Relaxed structures from a DFT study of C on N's site next to Si on Al's site in AlN (P63mc)

They can include metastable forms and reference structures, such as a clean host or a free molecule. Learned potentials proposed many of the starting structures, and made any amorphous part.

A periodic cell (Al149CN149Si, charge +2, net moment 2 μB), relaxed in r2SCAN:
300
Lattice="15.5355 0 0 -7.7677 13.4541 0 0 0 14.9367" pbc="T T T"
Al 0 1.791 0.002
Al 3.105 1.791 0.002
Al 6.21 1.794 0.003
Al 9.32 1.798 0.004
Al 12.43 1.794 0.003
Al -1.555 4.481 0.005
Al 1.552 4.477 0.006
Al 4.659 4.481 0.005
Al 7.766 4.486 0.002
Al 10.874 4.486 0.002
Al -3.11 7.174 0.005
Al -0.001 7.166 0.009
Al 3.105 7.166 0.009
Al 6.214 7.173 0.005
Al 9.32 7.176 0.002
Al -4.663 9.865 0.003
Al -1.557 9.863 0.007
Al 1.552 9.86 0.021
Al 4.661 9.863 0.007
Al 7.767 9.865 0.003
Al -6.216 12.556 0.002
Al -3.112 12.558 0.004
Al 0 12.553 0.005
Al 3.104 12.553 0.005
Al 6.216 12.558 0.004
N -0.002 1.792 1.9
N 3.106 1.792 1.9
N 6.213 1.794 1.9
N 9.32 1.795 1.901
N 12.427 1.794 1.9
N -1.554 4.485 1.902
N 1.552 4.484 1.904
N 4.658 4.485 1.902
N 7.766 4.486 1.9
N 10.874 4.486 1.9
N -3.107 7.177 1.904
N 0 7.177 1.906
N 3.105 7.177 1.906
N 6.211 7.177 1.904
N 9.32 7.177 1.901
N -4.66 9.866 1.902
N -1.552 9.865 1.904
N 1.552 9.868 1.916
N 4.656 9.865 1.904
N 7.765 9.866 1.902
N -6.215 12.556 1.9
N -3.107 12.556 1.902
N 0.002 12.555 1.905
N 3.102 12.555 1.905
N 6.211 12.556 1.902
Al 1.552 0.896 2.489
Al 4.658 0.898 2.489
Al 7.765 0.903 2.485
Al 10.875 0.903 2.485
Al 13.982 0.898 2.489
Al -0.002 3.586 2.491
Al 3.106 3.586 2.491
Al 6.213 3.59 2.489
Al 9.32 3.594 2.488
Al 12.427 3.591 2.489
Al -1.557 6.277 2.493
Al 1.552 6.275 2.495
Al 4.661 6.277 2.493
Al 7.767 6.28 2.49
Al 10.873 6.28 2.49
Al -3.111 8.968 2.493
Al -0.006 8.964 2.494
Al 3.11 8.964 2.494
Al 6.215 8.968 2.493
Al 9.32 8.969 2.491
Al -4.664 11.659 2.49
Al -1.559 11.659 2.489
Al 1.552 11.663 2.498
Al 4.663 11.659 2.489
Al 7.768 11.659 2.49
N 1.552 0.897 4.39
N 4.66 0.898 4.39
N 7.765 0.905 4.388
N 10.874 0.905 4.388
N 13.98 0.898 4.39
N -0.002 3.588 4.391
N 3.106 3.588 4.391
N 6.212 3.592 4.389
N 9.32 3.594 4.388
N 12.428 3.592 4.389
N -1.553 6.281 4.395
N 1.552 6.28 4.398
N 4.657 6.281 4.395
N 7.766 6.282 4.39
N 10.874 6.283 4.39
N -3.105 8.972 4.396
N -0.002 8.969 4.4
N 3.107 8.969 4.4
N 6.21 8.972 4.396
N 9.32 8.972 4.392
N -4.662 11.66 4.391
N -1.557 11.659 4.395
N 1.552 11.667 4.414
N 4.661 11.659 4.395
N 7.767 11.66 4.391
Al 1.552 9.859 4.947
Al 0.001 1.795 4.976
Al 3.104 1.794 4.976
Al 6.206 1.803 4.973
Al 9.32 1.806 4.971
Al 12.433 1.803 4.973
Al -1.553 4.485 4.977
Al 1.552 4.48 4.977
Al 4.658 4.485 4.977
Al 7.766 4.49 4.975
Al 10.874 4.49 4.975
Al -3.11 7.176 4.978
Al -0.002 7.17 4.982
Al 3.106 7.17 4.982
Al 6.214 7.176 4.978
Al 9.32 7.177 4.977
Al -4.663 9.867 4.978
Al -1.558 9.865 4.981
Al 4.663 9.865 4.981
Al 7.768 9.867 4.978
Al -6.216 12.558 4.976
Al -3.116 12.561 4.975
Al -0.017 12.573 4.952
Al 3.122 12.573 4.952
Al 6.22 12.561 4.975
N -0.001 1.793 6.878
N 3.105 1.793 6.878
N 6.209 1.802 6.876
N 9.32 1.803 6.876
N 12.431 1.802 6.876
N -1.551 4.489 6.879
N 1.552 4.484 6.88
N 4.655 4.489 6.879
N 7.765 4.491 6.877
N 10.875 4.491 6.877
N -3.105 7.179 6.881
N 0.003 7.183 6.893
N 3.101 7.183 6.893
N 6.209 7.179 6.881
N 9.32 7.179 6.878
N -4.658 9.866 6.882
N -1.541 9.866 6.896
N 1.552 9.871 6.878
N 4.646 9.866 6.896
N 7.762 9.866 6.882
N -6.215 12.557 6.878
N -3.108 12.558 6.879
N -0.012 12.576 6.875
N 3.117 12.576 6.875
N 6.212 12.558 6.879
Al 1.552 11.685 7.291
Al 1.552 0.897 7.465
Al 4.656 0.902 7.462
Al 7.762 0.927 7.454
Al 10.877 0.927 7.454
Al 13.984 0.902 7.462
Al -0.001 3.586 7.465
Al 3.106 3.586 7.465
Al 6.211 3.599 7.462
Al 9.32 3.604 7.463
Al 12.429 3.599 7.462
Al -1.558 6.278 7.464
Al 1.552 6.267 7.468
Al 4.662 6.278 7.464
Al 7.767 6.284 7.465
Al 10.873 6.284 7.465
Al -3.11 8.967 7.467
Al 0.004 8.966 7.455
Al 3.1 8.966 7.455
Al 6.214 8.967 7.467
Al 9.32 8.97 7.465
Al -4.665 11.66 7.462
Al -1.565 11.663 7.454
Al 4.669 11.663 7.454
Al 7.769 11.66 7.462
N 1.552 0.894 9.367
N 4.664 0.897 9.366
N 7.765 0.924 9.359
N 10.875 0.924 9.359
N 13.976 0.897 9.366
N -0.004 3.585 9.367
N 3.108 3.585 9.367
N 6.212 3.601 9.364
N 9.32 3.601 9.364
N 12.428 3.601 9.364
N -1.55 6.287 9.368
N 1.552 6.264 9.372
N 4.654 6.287 9.368
N 7.764 6.288 9.367
N 10.876 6.287 9.367
N -3.083 8.973 9.37
N 0.082 8.975 9.409
N 3.023 8.975 9.409
N 6.188 8.973 9.37
N 9.32 8.972 9.367
C 1.552 11.495 9.423
N -4.659 11.656 9.365
N -1.547 11.658 9.361
N 4.652 11.658 9.361
N 7.764 11.656 9.365
Al 0.001 1.793 9.957
Al 3.103 1.792 9.957
Al 6.197 1.821 9.957
Al 9.32 1.823 9.959
Al 12.443 1.821 9.957
Al -1.552 4.485 9.958
Al 1.552 4.464 9.961
Al 4.657 4.485 9.958
Al 7.766 4.496 9.957
Al 10.874 4.496 9.957
Al 0.004 7.125 9.976
Al 3.1 7.125 9.976
Al -3.108 7.175 9.962
Al 6.213 7.175 9.962
Al 9.32 7.178 9.958
Si 1.552 9.737 10.011
Al -4.659 9.863 9.957
Al -1.552 9.871 9.973
Al 4.656 9.871 9.973
Al 7.764 9.863 9.957
Al -6.215 12.557 9.957
Al -3.129 12.567 9.96
Al -0.099 12.646 9.981
Al 3.204 12.646 9.981
Al 6.234 12.567 9.96
N 1.552 9.824 11.781
N -0.003 1.788 11.855
N 3.107 1.788 11.855
N 6.216 1.791 11.854
N 9.32 1.796 11.854
N 12.424 1.791 11.854
N -1.555 4.481 11.856
N 1.552 4.476 11.858
N 4.659 4.481 11.856
N 7.765 4.486 11.856
N 10.874 4.486 11.856
N -3.105 7.174 11.859
N 0 7.163 11.863
N 3.104 7.163 11.863
N 6.209 7.175 11.859
N 9.32 7.176 11.857
N -4.658 9.865 11.855
N -1.545 9.862 11.858
N 4.649 9.862 11.858
N 7.762 9.865 11.855
N -6.215 12.553 11.855
N -3.103 12.553 11.854
N 0.004 12.553 11.85
N 3.101 12.553 11.85
N 6.207 12.553 11.854
Al 1.552 0.894 12.449
Al 9.32 3.598 12.449
Al 7.768 6.28 12.45
Al 10.872 6.28 12.45
Al 9.32 8.968 12.448
Al 1.552 11.655 12.438
Al 4.658 0.897 12.451
Al 7.769 0.917 12.458
Al 10.87 0.917 12.458
Al 13.982 0.897 12.451
Al -0.003 3.581 12.451
Al 3.107 3.581 12.451
Al 6.214 3.59 12.45
Al 12.426 3.59 12.45
Al -1.563 6.267 12.457
Al 1.552 6.258 12.463
Al 4.667 6.267 12.457
Al -0.026 8.937 12.464
Al 3.131 8.937 12.464
Al -3.115 8.963 12.452
Al 6.22 8.963 12.453
Al -4.665 11.657 12.45
Al -1.568 11.65 12.46
Al 4.672 11.65 12.46
Al 7.769 11.657 12.45
N 1.552 0.894 14.346
N 4.661 0.894 14.346
N 7.769 0.889 14.348
N 10.871 0.889 14.348
N 13.979 0.894 14.346
N -0.002 3.585 14.348
N 3.106 3.585 14.348
N 6.214 3.585 14.347
N 9.32 3.586 14.346
N 12.426 3.585 14.347
N 7.766 6.279 14.348
N 10.874 6.279 14.347
N -3.104 8.969 14.348
N 0.007 8.969 14.345
N 3.097 8.969 14.345
N 6.209 8.969 14.348
N 9.32 8.971 14.346
N 1.552 11.642 14.325
N -4.66 11.659 14.346
N -1.55 11.658 14.348
N 4.655 11.658 14.348
N 7.764 11.659 14.346
N -1.554 6.278 14.351
N 1.552 6.274 14.354
N 4.658 6.277 14.351

A periodic cell (Al149CN149Si, charge +1, net moment 1 μB), relaxed in r2SCAN:
300
Lattice="15.5355 0 0 -7.7677 13.4541 0 0 0 14.9367" pbc="T T T"
Al 0 1.792 0.001
Al 3.106 1.792 0.001
Al 6.213 1.793 -0.001
Al 12.429 1.793 -0.001
Al -1.554 4.482 0.004
Al 1.553 4.48 0.006
Al 4.66 4.482 0.004
Al 7.767 4.484 0
Al 10.874 4.484 0
Al -3.109 7.174 0.004
Al 0 7.171 0.007
Al 3.106 7.171 0.007
Al 6.215 7.174 0.004
Al 9.321 7.175 0.002
Al -4.662 9.865 0.002
Al -1.555 9.865 0.003
Al 1.553 9.865 0.012
Al 4.661 9.865 0.003
Al 7.768 9.865 0.002
Al -6.215 12.556 0.001
Al -3.11 12.557 0.001
Al 6.216 12.557 0.002
N -0.001 1.794 1.9
N 3.106 1.794 1.9
N 6.214 1.794 1.898
N 9.321 1.794 1.897
N 12.427 1.794 1.899
N -1.554 4.486 1.903
N 1.553 4.486 1.905
N 4.659 4.486 1.903
N 7.767 4.485 1.9
N 10.874 4.485 1.9
N -3.107 7.177 1.904
N 0 7.179 1.905
N 3.105 7.179 1.905
N 6.212 7.177 1.904
N 9.321 7.176 1.901
N -4.66 9.865 1.902
N -1.551 9.865 1.902
N 1.553 9.869 1.908
N 4.657 9.865 1.902
N 7.766 9.865 1.902
N -6.215 12.557 1.9
N -3.107 12.556 1.901
N 0.002 12.555 1.897
N 3.104 12.555 1.897
N 6.212 12.556 1.901
Al 1.553 0.897 2.489
Al 4.659 0.898 2.488
Al 7.767 0.9 2.484
Al 10.875 0.9 2.484
Al 13.982 0.898 2.488
Al -0.001 3.587 2.491
Al 3.107 3.587 2.491
Al 6.214 3.589 2.489
Al 9.321 3.59 2.488
Al 12.427 3.589 2.489
Al -1.555 6.279 2.493
Al 1.553 6.278 2.495
Al 4.66 6.279 2.493
Al 7.768 6.279 2.49
Al 10.874 6.279 2.49
Al -3.108 8.969 2.493
Al -0.002 8.969 2.495
Al 3.108 8.969 2.495
Al 6.214 8.969 2.493
Al 9.321 8.969 2.491
Al -4.662 11.66 2.489
Al -1.555 11.66 2.488
Al 1.553 11.665 2.493
Al 4.661 11.66 2.488
Al 7.768 11.66 2.489
N 1.553 0.898 4.389
N 4.659 0.899 4.388
N 7.766 0.902 4.386
N 10.875 0.902 4.386
N 13.982 0.899 4.388
N 0 3.59 4.391
N 3.106 3.59 4.391
N 6.212 3.592 4.389
N 9.321 3.591 4.388
N 12.429 3.592 4.389
N -1.551 6.283 4.395
N 1.553 6.283 4.398
N 4.657 6.283 4.395
N 7.766 6.281 4.391
N 10.875 6.281 4.391
N -3.105 8.972 4.395
N 0.001 8.974 4.4
N 3.104 8.974 4.4
N 6.21 8.972 4.396
N 9.321 8.97 4.392
N -4.662 11.66 4.389
N -1.555 11.66 4.392
N 1.553 11.669 4.401
N 4.661 11.66 4.392
N 7.768 11.66 4.389
Al 0.001 1.795 4.977
Al 3.105 1.795 4.977
Al 6.209 1.8 4.975
Al 9.321 1.8 4.975
Al 12.432 1.8 4.975
Al -1.553 4.487 4.979
Al 1.553 4.484 4.979
Al 4.659 4.487 4.979
Al 7.767 4.487 4.978
Al 10.874 4.487 4.978
Al -3.109 7.176 4.98
Al 0 7.177 4.985
Al 3.106 7.177 4.985
Al 6.214 7.176 4.98
Al 9.321 7.176 4.979
Al -4.662 9.867 4.98
Al -1.555 9.868 4.985
Al 1.553 9.872 4.966
Al 4.661 9.868 4.985
Al 7.768 9.867 4.98
Al -6.215 12.559 4.976
Al -3.113 12.561 4.975
Al -0.011 12.569 4.966
Al 3.116 12.569 4.966
Al 6.219 12.561 4.975
N 0.001 1.796 6.878
N 3.105 1.796 6.878
N 6.208 1.8 6.876
N 9.321 1.797 6.877
N 12.433 1.8 6.876
N -1.551 4.491 6.88
N 1.553 4.488 6.88
N 4.656 4.491 6.88
N 7.766 4.487 6.879
N 10.875 4.487 6.879
N -3.106 7.177 6.881
N 0.004 7.188 6.894
N 3.102 7.188 6.894
N 6.212 7.177 6.881
N 9.321 7.176 6.88
N -4.658 9.866 6.882
N -1.544 9.866 6.896
N 1.553 9.886 6.889
N 4.65 9.866 6.896
N 7.764 9.866 6.882
N -6.215 12.558 6.876
N -3.112 12.56 6.874
N -0.012 12.571 6.877
N 3.117 12.571 6.878
N 6.218 12.56 6.874
Al 1.552 11.697 7.383
Al 1.553 0.898 7.467
Al 4.656 0.9 7.465
Al 7.761 0.916 7.464
Al 10.88 0.916 7.465
Al 13.985 0.9 7.465
Al 0 3.588 7.467
Al 3.106 3.588 7.467
Al 6.211 3.594 7.466
Al 9.321 3.593 7.467
Al 12.43 3.594 7.466
Al -1.555 6.281 7.468
Al 1.553 6.274 7.472
Al 4.661 6.281 7.468
Al 7.768 6.28 7.468
Al 10.874 6.28 7.468
Al -3.108 8.968 7.47
Al 0.008 8.976 7.467
Al 3.097 8.976 7.467
Al 6.214 8.968 7.47
Al 9.321 8.969 7.468
Al -4.665 11.661 7.466
Al -1.57 11.665 7.466
Al 4.675 11.665 7.466
Al 7.771 11.661 7.466
N 1.553 0.896 9.368
N 4.656 0.898 9.367
N 7.757 0.905 9.363
N 10.884 0.905 9.363
N 13.985 0.898 9.367
N -0.001 3.587 9.368
N 3.107 3.587 9.368
N 6.211 3.594 9.366
N 9.321 3.586 9.367
N 12.431 3.594 9.366
N -1.548 6.287 9.37
N 1.553 6.267 9.373
N 4.653 6.287 9.37
N 7.765 6.28 9.369
N 10.876 6.28 9.369
N -3.088 8.967 9.371
N 0.083 8.979 9.412
N 3.022 8.979 9.412
N 6.194 8.967 9.372
N 9.321 8.967 9.369
N -4.669 11.656 9.366
N -1.595 11.657 9.361
N 4.701 11.657 9.362
N 7.775 11.656 9.366
C 1.554 11.546 9.464
Al -0.075 12.574 9.943
Al 3.18 12.573 9.945
Al 0.002 1.794 9.958
Al 3.104 1.794 9.958
Al 6.204 1.803 9.956
Al 9.321 1.791 9.955
Al 12.437 1.803 9.956
Al -1.553 4.484 9.959
Al 1.553 4.47 9.962
Al 4.658 4.484 9.959
Al 7.767 4.485 9.957
Al 10.874 4.485 9.957
Al 0.007 7.142 9.974
Al 3.098 7.142 9.974
Al -3.108 7.172 9.962
Al 6.214 7.173 9.962
Al 9.321 7.174 9.959
Si 1.553 9.803 9.997
Al -4.659 9.864 9.956
Al -1.553 9.879 9.966
Al 4.659 9.879 9.967
Al 7.765 9.864 9.956
Al -6.215 12.556 9.958
Al -3.133 12.561 9.959
Al 6.239 12.561 9.959
N 1.553 9.829 11.782
N -0.007 12.552 11.85
N 0 1.792 11.858
N 3.106 1.792 11.858
N 6.212 1.792 11.856
N 9.321 1.79 11.854
N 12.429 1.792 11.856
N -1.554 4.482 11.858
N 1.553 4.48 11.86
N 4.659 4.482 11.858
N 7.767 4.483 11.857
N 10.875 4.483 11.857
N -3.106 7.173 11.86
N 0 7.165 11.864
N 3.106 7.165 11.864
N 6.212 7.173 11.86
N 9.321 7.174 11.858
N -4.659 9.864 11.856
N -1.549 9.862 11.857
N 4.654 9.862 11.857
N 7.765 9.864 11.856
N -6.215 12.555 11.858
N -3.111 12.555 11.858
N 3.113 12.553 11.851
N 6.217 12.555 11.858
Al 1.553 0.895 12.449
Al 4.658 0.896 12.449
Al 7.766 0.902 12.444
Al 10.875 0.903 12.445
Al 13.983 0.896 12.449
Al 6.214 3.587 12.448
Al 9.321 3.588 12.446
Al 12.427 3.587 12.448
Al 7.769 6.276 12.449
Al 10.873 6.276 12.449
Al -3.113 8.965 12.45
Al 6.218 8.965 12.45
Al 9.321 8.967 12.447
Al 1.553 11.665 12.418
Al -0.002 3.583 12.451
Al 3.107 3.583 12.451
Al -1.56 6.269 12.455
Al 1.553 6.264 12.461
Al 4.666 6.269 12.455
Al -0.021 8.946 12.454
Al 3.127 8.946 12.454
Al -4.664 11.658 12.45
Al -1.565 11.657 12.452
Al 4.671 11.657 12.452
Al 7.77 11.658 12.45
N 1.553 0.895 14.348
N 4.66 0.895 14.347
N 7.768 0.891 14.343
N 10.873 0.892 14.343
N 13.981 0.895 14.347
N -0.001 3.587 14.35
N 3.107 3.587 14.35
N 6.213 3.586 14.347
N 9.321 3.586 14.345
N 12.428 3.586 14.347
N 7.767 6.278 14.348
N 10.875 6.278 14.348
N -3.105 8.968 14.348
N 0.007 8.97 14.341
N 3.099 8.97 14.341
N 6.211 8.968 14.348
N 9.321 8.969 14.347
N 1.553 11.645 14.319
N -4.661 11.658 14.348
N -1.554 11.657 14.346
N 4.66 11.657 14.347
N 7.767 11.658 14.349
N -1.553 6.278 14.352
N 1.553 6.276 14.354
N 4.659 6.278 14.352
Al 9.321 1.794 14.934
Al 0.001 12.553 14.931
Al 3.105 12.553 14.931

A periodic cell (Al149CN149Si), relaxed in r2SCAN:
300
Lattice="15.5355 0 0 -7.7677 13.4541 0 0 0 14.9367" pbc="T T T"
Al -0.001 1.793 0.002
Al 3.106 1.793 0.002
Al 6.212 1.795 0.001
Al 9.32 1.797 0
Al 12.427 1.795 0.001
Al -1.555 4.484 0.003
Al 1.552 4.482 0.004
Al 4.659 4.484 0.003
Al 7.767 4.485 0.001
Al 10.873 4.485 0.001
Al -3.109 7.176 0.002
Al 0 7.174 0
Al 3.105 7.174 0
Al 6.213 7.176 0.002
Al 9.32 7.176 0.001
Al -4.662 9.866 0.001
Al 7.766 9.866 0.001
Al -6.216 12.557 0.002
Al -3.111 12.557 0.002
Al 6.215 12.557 0.002
N -0.001 1.794 1.902
N 3.105 1.794 1.902
N 6.211 1.795 1.9
N 9.32 1.796 1.898
N 12.429 1.795 1.9
N -1.554 4.486 1.903
N 1.552 4.485 1.904
N 4.659 4.486 1.903
N 7.766 4.486 1.901
N 10.874 4.486 1.901
N -3.108 7.176 1.903
N -0.001 7.175 1.898
N 3.105 7.175 1.898
N 6.212 7.176 1.903
N 9.32 7.176 1.902
N -4.661 9.865 1.902
N -1.555 9.864 1.895
N 1.552 9.866 1.894
N 4.659 9.864 1.895
N 7.766 9.865 1.902
N -6.216 12.557 1.902
N -3.109 12.557 1.901
N 0 12.556 1.885
N 3.104 12.556 1.885
N 6.214 12.557 1.901
Al 1.552 0.897 2.491
Al 4.66 0.897 2.49
Al 7.767 0.896 2.481
Al 10.873 0.896 2.481
Al 13.98 0.897 2.49
Al -0.002 3.587 2.492
Al 3.106 3.587 2.492
Al 6.213 3.588 2.491
Al 9.32 3.588 2.491
Al 12.427 3.588 2.491
Al -1.554 6.279 2.492
Al 1.552 6.279 2.492
Al 4.659 6.279 2.492
Al 7.766 6.279 2.491
Al 10.873 6.279 2.491
Al -3.107 8.97 2.492
Al -0.003 8.969 2.486
Al 3.107 8.969 2.486
Al 6.212 8.97 2.492
Al 9.32 8.97 2.492
Al -4.662 11.66 2.491
Al -1.553 11.66 2.483
Al 1.552 11.663 2.48
Al 4.657 11.66 2.482
Al 7.766 11.66 2.491
N 1.552 0.897 4.391
N 4.66 0.897 4.39
N 7.766 0.898 4.38
N 10.874 0.898 4.38
N 13.98 0.897 4.39
N -0.001 3.588 4.392
N 3.106 3.588 4.392
N 6.213 3.589 4.391
N 9.32 3.589 4.39
N 12.427 3.589 4.391
N -1.553 6.28 4.393
N 1.552 6.281 4.394
N 4.657 6.28 4.393
N 7.766 6.28 4.392
N 10.874 6.28 4.392
N -3.106 8.971 4.394
N -0.005 8.968 4.382
N 3.109 8.968 4.382
N 6.21 8.971 4.394
N 9.32 8.97 4.393
N -4.662 11.66 4.391
N -1.555 11.658 4.383
N 1.552 11.662 4.374
N 4.659 11.658 4.383
N 7.766 11.66 4.391
Al -0.002 1.793 4.98
Al 3.106 1.793 4.98
Al 6.215 1.793 4.978
Al 9.32 1.792 4.977
Al 12.425 1.793 4.978
Al -1.555 4.485 4.981
Al 1.552 4.484 4.98
Al 4.66 4.485 4.981
Al 7.767 4.484 4.981
Al 10.873 4.484 4.981
Al -3.108 7.176 4.981
Al -0.001 7.179 4.982
Al 3.106 7.179 4.982
Al 6.213 7.176 4.981
Al 9.32 7.176 4.981
Al -4.661 9.867 4.982
Al -1.551 9.869 4.982
Al 1.552 9.868 4.956
Al 4.655 9.869 4.982
Al 7.765 9.867 4.982
Al -6.215 12.557 4.98
Al -3.106 12.557 4.978
Al -0.001 12.559 4.972
Al 3.105 12.559 4.972
Al 6.211 12.557 4.978
N 1.552 9.856 6.837
N -0.001 1.794 6.88
N 3.105 1.794 6.88
N 6.213 1.795 6.878
N 9.32 1.793 6.878
N 12.427 1.795 6.878
N -1.554 4.488 6.882
N 1.552 4.485 6.88
N 4.658 4.488 6.882
N 7.767 4.486 6.881
N 10.873 4.486 6.881
N -3.107 7.177 6.882
N 0 7.182 6.89
N 3.104 7.182 6.89
N 6.212 7.177 6.882
N 9.32 7.176 6.881
N -4.659 9.865 6.884
N -1.544 9.865 6.892
N 4.648 9.865 6.892
N 7.763 9.865 6.883
N -6.215 12.557 6.879
N -3.109 12.557 6.877
N -0.006 12.561 6.86
N 3.11 12.561 6.86
N 6.213 12.557 6.877
Al 1.552 0.896 7.469
Al 4.661 0.897 7.468
Al 7.767 0.891 7.47
Al 10.873 0.891 7.47
Al 13.979 0.897 7.468
Al -0.002 3.587 7.468
Al 3.106 3.587 7.468
Al 6.213 3.587 7.469
Al 9.32 3.584 7.47
Al 12.427 3.587 7.469
Al -1.554 6.281 7.469
Al 1.552 6.276 7.469
Al 4.659 6.281 7.469
Al 7.766 6.279 7.469
Al 10.874 6.279 7.469
Al -3.102 8.971 7.47
Al 0.021 8.981 7.46
Al 3.084 8.981 7.46
Al 6.207 8.971 7.47
Al 9.32 8.97 7.47
Al -4.661 11.662 7.469
Al -1.549 11.669 7.473
Al 1.552 11.651 7.471
Al 4.653 11.669 7.473
Al 7.765 11.662 7.469
N 1.552 0.897 9.37
N 4.655 0.9 9.369
N 7.757 0.903 9.37
N 10.883 0.903 9.37
N 13.984 0.9 9.369
N -0.001 3.588 9.369
N 3.106 3.588 9.369
N 6.209 3.594 9.369
N 9.32 3.587 9.37
N 12.431 3.594 9.369
N -1.547 6.289 9.37
N 1.552 6.268 9.37
N 4.651 6.289 9.37
N 7.764 6.281 9.37
N 10.876 6.281 9.37
N -3.087 8.97 9.372
N 0.084 8.985 9.406
N 3.02 8.985 9.406
N 6.191 8.97 9.372
N 9.32 8.969 9.37
C 1.552 11.567 9.417
N -4.667 11.659 9.369
N -1.583 11.666 9.37
N 4.687 11.666 9.37
N 7.772 11.659 9.368
Al -0.001 1.794 9.959
Al 3.105 1.794 9.959
Al 6.211 1.796 9.958
Al 9.32 1.784 9.956
Al 12.429 1.796 9.958
Al -1.553 4.487 9.958
Al 1.552 4.475 9.96
Al 4.658 4.487 9.958
Al 7.767 4.484 9.958
Al 10.873 4.484 9.958
Al -3.106 7.177 9.96
Al 0.011 7.159 9.968
Al 3.093 7.159 9.968
Al 6.21 7.177 9.96
Al 9.32 7.175 9.959
Al -4.656 9.867 9.956
Al -1.541 9.887 9.961
Si 1.552 9.876 9.969
Al 4.645 9.887 9.961
Al 7.761 9.867 9.956
Al -6.216 12.557 9.959
Al -3.12 12.561 9.96
Al -0.013 12.551 9.969
Al 3.118 12.551 9.969
Al 6.224 12.561 9.96
N 1.552 9.827 11.779
N 0 1.794 11.859
N 3.104 1.794 11.859
N 6.208 1.799 11.859
N 9.32 1.794 11.859
N 12.432 1.799 11.859
N -1.553 4.485 11.858
N 1.552 4.481 11.86
N 4.658 4.485 11.858
N 7.766 4.486 11.858
N 10.874 4.486 11.858
N -3.107 7.175 11.859
N -0.001 7.166 11.861
N 3.105 7.166 11.861
N 6.212 7.175 11.859
N 9.32 7.176 11.859
N -4.66 9.866 11.857
N -1.55 9.866 11.857
N 4.654 9.866 11.857
N 7.765 9.865 11.857
N -6.215 12.557 11.859
N -3.116 12.558 11.861
N -0.026 12.569 11.882
N 3.13 12.569 11.882
N 6.221 12.558 11.861
Al 1.552 0.896 12.449
Al 4.658 0.898 12.449
Al 13.982 0.898 12.449
Al -0.002 3.586 12.45
Al 3.106 3.586 12.45
Al 6.212 3.589 12.448
Al 9.32 3.587 12.446
Al 12.427 3.589 12.448
Al 7.767 6.278 12.448
Al 10.873 6.278 12.448
Al -3.109 8.969 12.446
Al -0.012 8.955 12.443
Al 3.116 8.955 12.443
Al 6.213 8.969 12.446
Al 9.32 8.969 12.446
Al -4.664 11.66 12.449
Al 1.552 11.672 12.385
Al 7.769 11.66 12.449
Al 7.762 0.903 12.451
Al 10.878 0.903 12.451
Al -1.558 6.274 12.451
Al 1.552 6.27 12.454
Al 4.663 6.274 12.451
Al -1.563 11.665 12.454
Al 4.668 11.665 12.454
N 1.552 0.897 14.349
N 4.659 0.897 14.349
N 13.981 0.897 14.349
N -0.001 3.588 14.35
N 3.106 3.588 14.35
N 6.212 3.59 14.348
N 9.32 3.591 14.347
N 12.428 3.59 14.348
N -1.555 6.279 14.349
N 1.552 6.276 14.35
N 4.659 6.279 14.349
N 7.766 6.28 14.349
N 10.874 6.28 14.349
N -3.108 8.968 14.346
N 0.004 8.97 14.336
N 3.101 8.97 14.336
N 6.212 8.968 14.345
N 9.32 8.969 14.347
N 1.552 11.647 14.308
N -4.663 11.659 14.349
N 7.768 11.659 14.349
N 7.766 0.901 14.351
N 10.873 0.901 14.351
N -1.561 11.657 14.35
N 4.666 11.657 14.35
Al -1.555 9.866 14.934
Al 1.552 9.87 14.934
Al 4.66 9.866 14.934
Al 0.002 12.553 14.916
Al 3.103 12.553 14.916
